Relaxed surfaces of Ca2Ta2O6F (Fd-3m)

Miller indices refer to the conventional cell with roughly a = 10.4 Å. A slab's termination, or an adsorbate's site, needn't be the most stable one. Unless it was free, the lattice is the bulk crystal's, which may come from another functional.

A (331) slab (20 Ca, 10 F, 60 O and 20 Ta atoms, net moment 3.5 μB), relaxed in r2SCAN+rVV10 with the first 42 atoms held:
110
Lattice="7.2827 0 0 3.6413 15.8722 0 0 0 26.6292" pbc="T T F"
O 1.821 6.691 11.247
Ta 3.641 5.848 11.446
Ta 7.283 5.848 11.446
Ca 5.462 13.784 11.446
Ta 9.103 13.784 11.446
O 5.462 5.004 11.645
O 3.344 12.599 12.031
O 7.58 12.599 12.031
O 1.821 2.498 12.236
F 5.462 2.088 12.332
Ca 3.641 0.835 12.627
Ca 7.283 0.835 12.627
O 3.939 7.45 12.633
O 6.985 7.45 12.633
Ta 5.462 8.771 12.627
Ca 9.103 8.771 12.627
O 3.939 10.093 12.621
O 6.985 10.093 12.621
F 5.462 15.455 12.923
O 9.103 15.045 13.019
O 3.344 4.944 13.224
O 7.58 4.944 13.224
O 5.462 12.539 13.61
Ta 1.821 3.759 13.809
Ca 5.462 3.759 13.809
Ta 3.641 11.695 13.809
Ta 7.283 11.695 13.809
O 9.103 10.852 14.008
O 3.344 2.574 14.394
O 7.58 2.574 14.394
O 5.462 8.345 14.598
F 1.821 7.936 14.695
O 3.939 0.068 14.984
O 6.985 0.068 14.984
Ca 3.641 6.683 14.99
Ca 7.283 6.683 14.99
O 3.344 13.298 14.996
O 7.58 13.298 14.996
Ca 5.462 14.619 14.99
Ta 9.103 14.619 14.99
F 5.462 5.43 15.286
O 1.821 5.021 15.382
O 5.462 6.538 7.543
F 1.821 6.224 7.652
O 7.69 14.516 7.685
O 10.517 14.516 7.685
Ca 5.462 13.111 7.777
O 3.357 11.974 7.953
O 7.567 11.974 7.953
F 5.462 3.764 8.241
Ca 3.667 5.077 8.158
Ca 7.257 5.077 8.158
O 1.821 3.409 8.319
Ta 9.103 13.011 8.29
O 3.909 8.977 8.477
O 7.015 8.977 8.477
Ta 5.462 7.955 8.788
Ca 9.103 7.991 8.948
O 5.462 0.731 8.967
O 5.462 15.057 9.195
Ta 7.468 15.552 9.229
Ta 10.739 15.552 9.229
O 4.088 6.687 9.816
O 6.836 6.687 9.816
F 5.462 12.127 9.901
Ca 3.67 10.744 9.965
Ca 7.254 10.744 9.965
O 3.298 1.533 10.102
O 7.626 1.533 10.102
Ta 1.821 2.793 10.068
O 9.103 12.26 10.067
Ca 5.462 2.768 10.164
O 3.218 4.234 10.448
O 7.706 4.234 10.448
F 9.103 9.542 10.543
O 5.462 8.938 10.715
O 3.466 15.007 11.103
O 7.458 15.007 11.103
O 4.079 10.728 15.437
O 6.845 10.728 15.437
O 5.462 2.431 16.019
Ta 3.639 1.648 16.245
Ta 7.285 1.648 16.245
Ca 9.103 9.522 16.287
O 1.821 0.822 16.385
Ta 5.462 9.589 16.379
O 3.879 8.5 16.883
O 7.045 8.5 16.883
O 9.103 13.805 16.911
F 5.462 13.778 17.06
O 3.114 3.181 17.246
O 7.81 3.181 17.246
O 3.695 5.571 17.244
O 7.229 5.571 17.244
Ta 1.821 4.786 17.3
Ca 3.676 12.405 17.391
Ca 7.248 12.405 17.391
Ca 5.462 4.269 17.49
O 5.462 10.881 17.724
F 9.103 11.2 17.667
O 4.137 0.666 17.802
O 6.787 0.666 17.802
Ta 3.388 7.156 18.297
Ta 7.536 7.156 18.297
Ta 9.103 15.022 18.316
Ca 5.462 15.492 18.492
O 5.462 7.067 18.636
O 9.103 8.201 18.864
O 3.387 14.261 19.033
O 7.537 14.261 19.033

A (331) slab (20 Ca, 10 F, 60 O and 20 Ta atoms, net moment 1.9 μB), relaxed in r2SCAN+rVV10 with the first 42 atoms held:
110
Lattice="7.2827 0 0 3.6413 15.8722 0 0 0 26.834" pbc="T T F"
O 5.462 12.539 11.452
Ta 1.821 3.759 11.651
Ca 5.462 3.759 11.651
Ta 3.641 11.695 11.651
Ta 7.283 11.695 11.651
O 9.103 10.852 11.85
O 3.344 2.574 12.236
O 7.58 2.574 12.236
O 5.462 8.345 12.44
F 1.821 7.936 12.537
O 3.939 0.068 12.826
O 6.985 0.068 12.826
Ca 3.641 6.683 12.832
Ca 7.283 6.683 12.832
O 3.344 13.298 12.838
O 7.58 13.298 12.838
Ca 5.462 14.619 12.832
Ta 9.103 14.619 12.832
F 5.462 5.43 13.128
O 1.821 5.021 13.224
O 3.939 10.792 13.429
O 6.985 10.792 13.429
O 5.462 2.515 13.815
Ta 3.641 1.671 14.014
Ta 7.283 1.671 14.014
Ta 5.462 9.607 14.014
Ca 9.103 9.607 14.014
O 1.821 0.827 14.213
O 3.939 8.422 14.598
O 6.985 8.422 14.598
O 9.103 14.193 14.803
F 5.462 13.784 14.9
O 3.344 3.273 15.201
O 7.58 3.273 15.201
Ta 1.821 4.595 15.195
Ca 5.462 4.595 15.195
O 3.344 5.916 15.189
O 7.58 5.916 15.189
Ca 3.641 12.531 15.195
Ca 7.283 12.531 15.195
F 9.103 11.278 15.49
O 5.462 10.868 15.587
O 9.114 12.47 7.721
F 5.46 12.226 7.78
O 7.769 4.597 7.956
O 3.332 2.029 8.127
Ca 5.386 3.18 8.057
O 3.293 4.583 8.127
O 7.539 2.049 8.212
Ca 3.636 11.003 8.332
Ca 7.287 11.004 8.338
Ta 1.795 3.062 8.528
O 5.477 9.602 8.53
F 9.104 9.709 8.479
O 4.932 7.152 8.608
O 7.541 14.846 8.697
O 10.652 14.876 8.713
Ta 9.104 13.828 8.996
Ca 5.448 13.861 9.184
O 1.88 6.609 9.275
Ta 3.779 5.917 9.378
Ta 7.535 5.586 9.531
O 5.6 4.878 9.617
O 3.183 12.579 10.04
O 7.745 12.564 10.036
Ca 3.664 0.735 10.101
Ca 7.268 0.759 10.146
Ta 5.391 8.598 10.103
F 5.446 2.061 10.152
O 1.897 2.258 10.282
O 6.956 7.41 10.358
Ca 9.032 8.693 10.411
O 3.808 7.532 10.708
O 4.092 10.124 10.653
O 6.831 10.079 10.689
F 5.461 15.427 10.781
O 9.1 14.807 10.954
O 3.401 4.931 11.139
O 7.507 4.998 11.384
O 4.021 0.632 15.633
O 6.902 0.664 15.66
O 9.063 8.499 16.223
Ta 3.505 7.494 16.408
Ca 5.594 15.439 16.392
O 5.407 6.794 16.546
Ta 7.383 7.452 16.453
Ta 9.099 15.435 16.591
O 1.62 3.978 17.174
O 7.289 11.512 17.199
O 7.645 14.246 17.236
Ca 7.243 2.303 17.335
F 5.629 3.869 17.336
O 4.124 9.155 17.345
O 10.562 14.418 17.419
Ta 5.504 10.512 17.454
O 3.714 11.633 17.506
Ca 3.664 2.579 17.623
O 6.787 9.015 17.566
O 5.407 0.968 17.837
F 1.86 1.234 17.805
Ca 9.131 10.316 17.787
O 7.529 6.364 18.159
Ta 2.099 5.503 18.271
O 3.292 7.011 18.368
Ta 4.306 13.141 18.517
Ca 5.318 5.856 18.622
Ta 7.12 12.847 18.583
O 3.517 4.437 18.968
O 8.472 12.052 19.481
O 5.74 13.816 19.589

A (111) slab (8 Ca, 4 F, 24 O and 8 Ta atoms, net moment 1.9 μB), relaxed in r2SCAN+rVV10 with the first 18 atoms held:
44
Lattice="7.2827 0 0 -3.6413 6.307 0 0 0 25.426" pbc="T T F"
Ca 0 2.102 10.984
Ca 3.641 2.102 10.984
Ta -1.821 5.256 10.984
Ca 1.821 5.256 10.984
F 5.462 1.051 11.727
O 1.821 0.708 11.97
O -0.297 4.376 11.97
O 3.939 4.376 11.97
O 0.297 2.274 13.456
O 3.344 2.274 13.456
O 1.821 4.912 13.456
Ta 1.821 1.051 13.957
Ca 5.462 1.051 13.957
Ta 0 4.205 13.957
Ta 3.641 4.205 13.957
O -1.821 3.497 14.457
O -3.344 6.135 14.457
O -0.297 6.135 14.457
O 1.821 0.527 7.555
O -0.454 4.467 7.555
O 4.095 4.467 7.555
Ca 1.821 3.153 7.906
Ta 3.697 0.032 8.052
Ta 7.227 0.032 8.052
Ta 5.462 3.089 8.052
O -0.173 2.002 8.525
O 3.814 2.002 8.525
O 1.821 5.456 8.525
O -1.821 3.455 9.961
O -3.38 6.156 9.961
O -0.261 6.156 9.961
F 1.821 3.153 10.203
O 1.821 1.583 15.755
O 0.461 3.939 15.755
O 3.181 3.939 15.755
F 5.462 1.051 16.14
Ca 3.668 0.015 16.99
Ca 7.256 0.015 16.99
Ca 5.462 3.123 16.99
Ta 1.821 3.153 17.198
F -1.821 5.256 17.547
O 0.268 2.257 17.833
O 3.373 2.257 17.833
O 1.821 4.946 17.833

A (211) slab (20 Ca, 10 F, 60 O and 20 Ta atoms, net moment 2 μB), relaxed in r2SCAN+rVV10 with the first 44 atoms held:
110
Lattice="7.2827 0 0 0 17.8388 0 0 0 25.5316" pbc="T T F"
O 0.297 7.933 10.835
O 3.344 7.933 10.835
O 0.297 12.393 10.835
O 3.344 12.393 10.835
Ta 0 5.946 11.007
Ta 3.641 5.946 11.007
Ca 0 14.866 11.007
Ca 3.641 14.866 11.007
O 3.939 3.959 11.178
O 6.985 3.959 11.178
O 3.939 17.338 11.178
O 6.985 17.338 11.178
O 1.821 5.446 11.715
O 1.821 9.905 11.715
Ca 1.821 2.973 12.058
Ta 5.462 2.973 12.058
F 5.462 9.663 12.058
Ta 1.821 11.893 12.058
Ca 5.462 11.893 12.058
F 5.462 14.122 12.058
O 1.821 0.501 12.401
O 1.821 13.88 12.401
O 3.939 1.987 12.937
O 6.985 1.987 12.937
O 3.939 6.447 12.937
O 6.985 6.447 12.937
Ta 0 0 13.109
Ta 3.641 0 13.109
Ca 0 8.919 13.109
Ca 3.641 8.919 13.109
O 0.297 11.392 13.281
O 3.344 11.392 13.281
O 0.297 15.852 13.281
O 3.344 15.852 13.281
O 5.462 3.959 13.817
O 5.462 17.338 13.817
F 1.821 3.716 14.16
Ca 1.821 5.946 14.16
Ta 5.462 5.946 14.16
F 1.821 8.176 14.16
Ta 1.821 14.866 14.16
Ca 5.462 14.866 14.16
O 5.462 7.933 14.504
O 5.462 12.393 14.504
Ca 5.462 5.859 7.708
Ca 1.821 14.299 7.694
F 5.462 3.599 7.793
F 5.462 7.936 7.836
O 1.821 3.831 8.001
Ta 5.462 14.096 8.224
O 1.821 12.156 8.331
Ta 1.821 5.676 8.415
O 1.821 7.627 8.434
O 3.971 0.499 8.711
O 6.953 0.499 8.711
O 0.019 14.037 8.794
O 3.623 14.037 8.794
Ca 3.702 2.778 8.932
Ca 7.222 2.778 8.932
O 3.668 5.583 8.978
O 7.256 5.583 8.978
Ta 3.78 11.925 9.004
Ta 7.144 11.925 9.004
O 0.406 10.01 9.095
O 3.236 10.01 9.095
O 5.462 15.776 9.446
Ta 5.462 17.729 9.684
Ca 5.462 8.825 9.814
Ta 1.821 8.936 9.833
O 5.462 11.077 9.755
F 1.821 15.621 9.835
F 1.821 2.143 10.04
Ca 1.821 17.792 10.074
O 5.462 1.836 10.507
O 5.462 6.36 10.673
O 0.498 0.215 14.921
O 3.143 0.215 14.921
O 0.378 13.792 14.862
O 3.263 13.792 14.862
O 3.765 5.44 15.203
O 7.159 5.44 15.203
Ta 3.708 11.851 15.386
Ta 7.216 11.851 15.386
Ca 0.11 2.936 15.574
Ca 3.532 2.936 15.574
O 4.128 9.976 15.582
O 6.796 9.976 15.582
O 1.821 11.372 15.607
O 1.821 15.734 15.867
F 5.462 1.998 16.064
Ta 5.462 8.574 16.282
F 5.462 15.421 16.293
Ca 5.462 17.722 16.396
Ca 1.821 8.909 16.541
O 1.821 1.792 16.647
Ta 1.821 17.79 16.554
O 1.821 6.464 16.968
Ca 0.13 14.777 17.038
Ca 3.511 14.777 17.038
Ta 3.816 5.879 17.091
Ta 7.108 5.879 17.091
O 3.93 12.572 17.054
O 6.994 12.572 17.054
O 3.914 8.051 17.243
O 7.01 8.051 17.243
O 0.255 17.11 17.434
O 3.386 17.11 17.434
O 0.11 4.159 17.475
O 3.531 4.159 17.475
O 5.462 5.979 18.14

A (210) slab (20 Ca, 10 F, 60 O and 20 Ta atoms, net moment 1.9 μB), relaxed in r2SCAN+rVV10 with the first 42 atoms held:
110
Lattice="10.2992 0 0 -5.1496 11.5149 0 0 0 26.3469" pbc="T T F"
Ca 0 4.606 11.164
Ta 5.15 4.606 11.164
Ta -2.575 10.363 11.164
Ca 2.575 10.363 11.164
O -3.862 8.824 11.364
O 3.862 8.26 11.552
F 1.287 2.879 11.74
O 4.283 2.879 11.74
O 8.591 2.879 11.74
O -1.287 9.012 11.928
O 1.287 8.448 12.116
Ca 0 1.151 12.316
Ta 5.15 1.151 12.316
Ca -2.575 6.909 12.316
Ta 2.575 6.909 12.316
O 3.862 5.37 12.515
O 6.437 4.806 12.703
O -3.442 10.939 12.891
O 0.867 10.939 12.891
F 3.862 10.939 12.891
O 1.287 5.558 13.079
O -1.287 4.994 13.267
Ca 2.575 3.454 13.467
Ta 7.724 3.454 13.467
Ta 0 9.212 13.467
Ca 5.15 9.212 13.467
O 6.437 1.915 13.667
O 3.862 1.351 13.855
O -0.867 7.485 14.043
O 3.442 7.485 14.043
F 6.437 7.485 14.043
O 9.012 2.103 14.231
O 1.287 1.539 14.419
Ta 2.575 0 14.619
Ca 7.724 0 14.619
Ta 0 5.757 14.619
Ca 5.15 5.757 14.619
O -1.287 9.976 14.818
O 1.287 9.412 15.006
O 0.867 4.03 15.194
F 3.862 4.03 15.194
O 6.858 4.03 15.194
O -4.001 10.598 7.537
O 8.157 3.997 7.733
Ca 2.915 8.703 7.765
O 1.415 7.07 7.93
Ca 5.561 3.326 7.996
O 5.948 7.825 8.002
O -1.601 7.654 8.099
Ta -0.468 3.234 8.166
Ta -2.857 9.059 8.224
O 0.636 1.64 8.262
O 6.836 1.59 8.402
F 4.003 1.794 8.356
Ca 7.504 5.914 8.79
Ta 2.403 5.81 8.859
O 1.04 4.285 8.968
O 3.763 7.13 9.021
Ta -4.834 11.341 9.064
Ca 5.248 0.153 9.165
F 1.394 9.763 9.192
O 4.214 9.797 9.248
O -1.552 9.992 9.398
O 3.849 4.487 9.658
Ta 7.967 2.238 9.836
Ca 2.469 2.462 9.793
Ca -0.076 8.047 9.759
Ta 5.327 8.194 9.877
O 6.517 3.762 10.037
O 9.084 0.641 10.261
O 1.465 0.452 10.507
F -1.339 6.276 10.533
O 5.884 6.352 10.518
O 1.698 6.258 10.619
O 6.478 1.027 10.926
O 3.925 0.278 11.151
O -3.766 10.381 15.615
O 1.219 6.724 15.691
Ca 5.231 2.36 15.751
Ca -2.483 8.154 15.762
O 3.921 9.557 15.759
Ta 0.166 2.349 15.852
Ta 2.523 8.181 15.933
O -1.281 5.685 16.015
O 9.51 0.621 16.323
O 3.475 0.744 16.287
F 6.492 0.536 16.436
O 3.79 6.73 16.641
O 6.478 6.223 16.675
O -1.25 3.161 16.966
Ca 0.1 10.154 17.042
O 1.412 2.119 17.149
Ta 7.673 4.526 17.137
Ta 4.898 10.526 17.326
F -1.112 8.32 17.381
O 1.756 8.542 17.537
O 6.444 3.203 17.709
Ta 5.175 6.901 17.847
Ca 0.01 6.478 17.901
Ca 7.941 1.406 17.964
O 5.541 8.712 17.962
Ta 2.774 0.749 18.125
O 3.503 10.83 18.415
O -4.031 11.323 18.39
O -1.962 5.397 18.579
O -1.134 11.022 18.604
F 1.468 5.354 19.008
O 3.266 2.147 19.193
Ca 3.252 4.275 19.268
O 4.785 5.882 19.283
